Relaxed surfaces of Nb2O5 (C2/m)

Miller indices refer to the conventional cell with roughly a = 9.3 Å, b = 3.8 Å, c = 6.7 Å, beta = 128.4°. A slab's termination, or an adsorbate's site, needn't be the most stable one. Unless it was free, the lattice is the bulk crystal's, which may come from another functional.

A (100) slab (8 Nb and 20 O atoms), relaxed in r2SCAN+rVV10:
28
Lattice="3.8156 0 0 0 6.6356 0 0 0 27.8502" pbc="T T F"
O 0 0.55 7.416
O 1.908 5.163 7.635
Nb 0 5.263 8.117
O 0 3.284 8.355
Nb 0 1.55 8.95
O 1.908 1.51 9.499
O 0 6.043 9.704
O 1.908 3.927 10.992
O 0 1.883 11.13
Nb 1.908 1.874 11.682
O 1.908 0.048 12.143
Nb 1.908 4.819 12.553
O 0 4.85 13.084
O 1.908 2.794 13.238
O 0 0.639 14.612
O 1.908 5.218 14.766
Nb 0 5.25 15.298
O 0 3.385 15.707
Nb 0 1.559 16.168
O 1.908 1.55 16.72
O 0 6.141 16.858
O 1.908 4.026 18.146
O 0 1.922 18.351
Nb 1.908 1.883 18.9
O 1.908 0.148 19.495
Nb 1.908 4.805 19.733
O 0 4.906 20.215
O 1.908 2.882 20.434

A (100) slab with O4 beyond the crystal's formula (12 Nb and 34 O atoms), relaxed in r2SCAN+rVV10:
46
Lattice="6.6356 0 0 0 7.6311 0 0 0 27.2694" pbc="T T F"
O 3.975 0.256 6.827
O 5.056 0.531 7.325
O 0.537 3.82 8.94
O 0.565 7.628 8.901
O 5.144 1.915 9.15
O 5.144 5.694 9.112
Nb 5.258 3.796 9.64
Nb 5.198 7.561 9.585
O 3.283 0.004 9.921
O 3.28 3.82 9.871
Nb 1.488 0.005 10.455
Nb 1.547 3.82 10.473
O 1.501 1.911 11.008
O 1.506 5.723 11.01
O 6.025 3.804 11.23
O 6.069 7.603 11.156
O 3.922 1.901 12.511
O 3.923 5.729 12.512
O 1.881 3.817 12.642
O 1.875 0.002 12.669
Nb 1.883 1.905 13.201
Nb 1.883 5.73 13.2
O 0.038 1.908 13.635
O 0.038 5.723 13.635
Nb 4.829 1.911 14.069
Nb 4.829 5.717 14.069
O 4.838 3.814 14.601
O 4.832 7.63 14.627
O 2.79 1.915 14.758
O 2.79 5.717 14.758
O 0.687 0.012 16.039
O 0.643 3.844 16.113
O 5.212 1.904 16.262
O 5.206 5.723 16.26
Nb 5.224 3.811 16.814
Nb 5.165 7.626 16.796
O 3.43 3.811 17.348
O 3.432 7.627 17.398
Nb 1.454 0.02 17.63
Nb 1.515 3.885 17.684
O 1.568 1.9 18.12
O 1.568 5.753 18.157
O 6.176 7.627 18.329
O 6.147 3.819 18.369
O 1.657 3.284 19.944
O 2.737 3.559 20.443
